Relaxed structures from a DFT study of the aqueous cleavage of the Si-N bond of SiF3-N(SiH3)2 (a cluster model of silicon nitride) by water (helped by ethylenediamine); 3 further explicit waters

They can include metastable forms and fragments. Learned potentials proposed many of the starting structures.

The reactants' complex (2 C, 3 F, 22 H, 3 N, 4 O and 3 Si atoms, singlet), relaxed in B3LYP-D4 in a continuum of water:
37
pbc="F F F"
F 1.052 -2.287 -2.546
Si 0.481 -2.275 -1.062
F 0.872 -3.738 -0.516
F 1.394 -1.356 -0.138
N -1.188 -2.113 -0.91
Si -2.249 -1.424 -2.142
Si -2.012 -2.714 0.535
O 4.064 0.011 0.845
N -1.144 2.247 -0.785
C -1.711 1.849 0.514
C -0.724 1.024 1.337
N 0.546 1.688 1.656
O 2.235 -0.037 2.869
O 0.239 0.274 -2.019
O 2.603 1.503 -1.052
H -1.622 -1.517 -3.476
H -3.473 -2.267 -2.115
H -2.652 -0.038 -1.833
H -2.563 -4.071 0.314
H -3.12 -1.779 0.837
H -1.038 -2.74 1.648
H -1.878 2.625 -1.386
H 3.468 -0.009 1.638
H -0.47 3.006 -0.662
H 4.844 0.511 1.127
H -2.04 2.727 1.103
H -2.602 1.231 0.324
H -1.212 0.734 2.28
H -0.489 0.096 0.797
H 1.062 1.921 0.803
H 0.381 2.566 2.154
H 1.586 0.644 2.482
H 2.531 0.337 3.712
H -0.319 1.007 -1.588
H 0.219 0.454 -2.97
H 1.838 0.971 -1.359
H 3.088 0.938 -0.412

The products' complex (2 C, 3 F, 22 H, 3 N, 4 O and 3 Si atoms, singlet), relaxed in B3LYP-D4 in a continuum of water:
37
pbc="F F F"
F -1.719 1.752 -1.221
Si -2.265 0.365 -0.336
F -2.918 1.395 0.77
F -2.853 -0.956 0.574
N -0.479 -3.037 -0.393
Si 1.176 -3.504 -0.403
Si -1.929 -3.964 -0.445
O -3.167 -0.074 -1.667
N 0.252 3.217 0.148
C 1.595 3.208 -0.5
C 2.24 1.832 -0.499
N 1.467 0.849 -1.271
O 0.272 -0.564 2.393
O 0.346 2.152 2.738
O -0.71 -0.142 -0.081
H 1.968 -2.581 -1.26
H 1.806 -3.477 0.948
H 1.285 -4.888 -0.929
H -2.609 -4.088 0.873
H -2.911 -3.377 -1.394
H -1.577 -5.333 -0.901
H 0.289 2.812 1.119
H -3.662 -0.896 -1.537
H 1.132 -0.995 2.285
H 1.352 1.167 -2.237
H 2.231 3.911 0.054
H 1.471 3.587 -1.525
H 3.263 1.961 -0.892
H 2.333 1.464 0.536
H 1.988 -0.029 -1.325
H 0.061 0.307 -0.575
H -0.097 -0.492 1.476
H -0.617 -2.025 -0.244
H -0.453 2.688 -0.4
H 1.149 2.415 3.211
H -0.1 4.178 0.231
H 0.391 1.164 2.677

An intermediate (2 C, 3 F, 22 H, 3 N, 4 O and 3 Si atoms, singlet), relaxed in B3LYP-D4 in a continuum of water:
37
pbc="F F F"
F 0.574 1.795 1.256
Si -0.831 0.947 0.993
F -1.014 0.823 2.684
F -0.508 1.142 -0.72
N -2.321 1.842 0.826
Si -3.207 2.279 2.266
Si -2.909 2.246 -0.766
O 1.076 -2.311 2.049
N 1.717 -0.257 -1.71
C 1.392 -1.363 -2.655
C 0.613 -2.487 -1.994
N -0.691 -2.039 -1.486
O -0.729 -0.698 0.857
O 3.25 1.305 1.871
O 3.082 -1.142 0.547
H -3.745 1.109 3.004
H -2.412 3.111 3.201
H -4.372 3.099 1.845
H -2.085 3.265 -1.464
H -3.05 1.059 -1.645
H -4.268 2.827 -0.609
H 2.419 -1.608 1.112
H 1.148 -2.127 2.998
H 2.323 0.435 -2.164
H 0.869 0.251 -1.395
H 0.826 -0.929 -3.492
H 2.342 -1.752 -3.044
H 0.517 -3.29 -2.746
H 1.192 -2.899 -1.152
H -1.225 -2.849 -1.162
H -1.243 -1.625 -2.242
H 0.366 -1.703 1.717
H -0.697 -1.109 -0.07
H 2.33 1.572 1.68
H 3.8 1.979 1.444
H 3.243 -0.292 1.018
H 2.227 -0.609 -0.854

An intermediate (2 C, 3 F, 22 H, 3 N, 4 O and 3 Si atoms, singlet), relaxed in B3LYP-D4 in a continuum of water:
37
pbc="F F F"
F -1.841 3.668 1.575
Si -1.017 2.24 1.198
F 0.251 2.729 2.104
F -2.209 1.373 1.911
N -1.059 2.529 -0.505
Si -2.226 3.669 -1.142
Si 0.072 1.749 -1.587
O -0.108 0.669 0.98
N 0.294 -2.576 -1.302
C 1.589 -2.163 -0.742
C 1.815 -2.811 0.619
N 2.985 -2.221 1.285
O -3.575 -0.114 -0.913
O -1.447 -1.416 0.32
O 2.216 0.263 1.927
H -1.836 5.086 -0.936
H -3.571 3.445 -0.562
H -2.322 3.437 -2.605
H 0.069 2.524 -2.853
H -0.295 0.352 -1.917
H 1.453 1.777 -1.051
H -0.617 -0.192 0.774
H 0.832 0.493 1.373
H 0.263 -3.592 -1.426
H 0.166 -2.171 -2.232
H 1.576 -1.068 -0.627
H 2.432 -2.411 -1.412
H 0.934 -2.636 1.258
H 1.913 -3.906 0.492
H 3.185 -2.72 2.154
H 3.82 -2.325 0.701
H -3.807 0.614 -0.318
H -2.833 -0.575 -0.46
H -0.836 -1.948 -0.323
H -1.67 -2.016 1.048
H 2.822 0.905 1.527
H 2.581 -0.66 1.669

An intermediate (2 C, 3 F, 22 H, 3 N, 4 O and 3 Si atoms, singlet), relaxed in B3LYP-D4 in a continuum of water:
37
pbc="F F F"
F 1.183 1.265 2.6
Si 0.225 1.31 1.159
F -0.943 0.321 1.967
F -0.604 2.703 1.759
N 1.546 2.334 0.339
Si 1.374 2.697 -1.327
Si 2.849 2.912 1.294
O 0.981 -0.222 0.568
N 0.263 -1.215 -1.83
C -0.859 -2.193 -1.795
C -2.22 -1.539 -1.65
N -2.41 -0.875 -0.336
O -0.795 1.316 -0.299
O -1.925 -2.878 1.603
O 0.756 -2.535 1.84
H 2.571 3.468 -1.781
H 0.205 3.555 -1.673
H 1.319 1.508 -2.222
H 3.712 3.805 0.464
H 2.44 3.735 2.466
H 3.764 1.851 1.805
H 0.485 -0.783 -0.874
H 1.916 -0.06 0.381
H -1.407 2.065 -0.287
H -2.228 -1.54 0.453
H -0.658 -2.894 -0.973
H -0.848 -2.754 -2.738
H -2.986 -2.32 -1.755
H -2.382 -0.79 -2.438
H -1.787 -0.019 -0.239
H -3.378 -0.549 -0.241
H 1.065 -2.427 2.751
H 0.859 -1.632 1.416
H 1.125 -1.678 -2.144
H -0.95 -2.786 1.764
H 0.082 -0.448 -2.491
H -2.34 -2.707 2.462

An intermediate (2 C, 3 F, 22 H, 3 N, 4 O and 3 Si atoms, singlet), relaxed in B3LYP-D4 in a continuum of water:
37
pbc="F F F"
F 0.588 1.52 2.681
Si -0.424 1.217 1.325
F 0.938 1.127 0.317
F -1.772 1.084 2.388
N -0.083 -0.767 1.756
Si 1.541 -1.11 2.418
Si -1.412 -1.514 2.693
O -0.672 2.922 1.062
N -0.011 -0.061 -2.256
C 1.031 -1.083 -1.963
C 0.437 -2.459 -1.707
N -0.5 -2.46 -0.577
O -1.403 0.747 -0.03
O -0.24 4.056 -1.297
O 1.127 2.415 -2.966
H 1.498 -0.955 3.889
H 1.837 -2.532 2.107
H 2.592 -0.271 1.819
H -1.484 -0.958 4.057
H -2.682 -1.412 1.95
H -1.073 -2.958 2.818
H -0.607 0.159 -1.414
H -0.239 3.463 1.736
H -2.331 0.59 0.184
H -1.428 -2.153 -0.877
H 1.711 -1.125 -2.825
H 1.587 -0.721 -1.09
H 1.274 -3.132 -1.468
H -0.027 -2.838 -2.637
H -0.137 -1.28 0.833
H -0.623 -3.412 -0.227
H 0.649 3.036 -2.354
H 2.06 2.48 -2.712
H -0.624 -0.36 -3.023
H -0.42 3.612 -0.417
H 0.432 0.844 -2.543
H -1.112 4.287 -1.65

An intermediate (2 C, 3 F, 22 H, 3 N, 4 O and 3 Si atoms, singlet), relaxed in B3LYP-D4 in a continuum of water:
37
pbc="F F F"
F 0.839 2.412 1.263
Si 0.95 0.775 1.884
F 0.888 1.444 3.401
F 1.214 -0.763 2.671
N 2.496 0.592 1.047
Si 3.304 -0.945 1.125
Si 3.096 1.916 0.094
O -3.984 -0.223 0.07
N 0.045 -0.649 -1.311
C -1.038 -0.058 -2.144
C -1.244 1.423 -1.87
N -1.855 1.659 -0.535
O -1.983 -1.721 1.267
O -0.727 -3.299 -0.593
O -0.427 0.307 1.168
H 2.458 -2.076 0.663
H 3.867 -1.279 2.457
H 4.463 -0.893 0.19
H 3.394 3.141 0.877
H 4.394 1.487 -0.499
H 2.224 2.277 -1.054
H -4.318 -0.723 -0.69
H -3.331 -0.825 0.504
H 0.974 -0.386 -1.655
H -0.043 -0.327 -0.297
H -1.957 -0.623 -1.938
H -0.777 -0.2 -3.201
H -1.91 1.835 -2.639
H -0.29 1.968 -1.909
H -2.768 1.17 -0.448
H -1.233 1.24 0.26
H -0.032 -1.686 -1.283
H -1.325 -0.94 1.344
H -1.19 -2.84 0.153
H -0.024 -3.816 -0.173
H -2.001 2.659 -0.368
H -2.149 -2.034 2.169
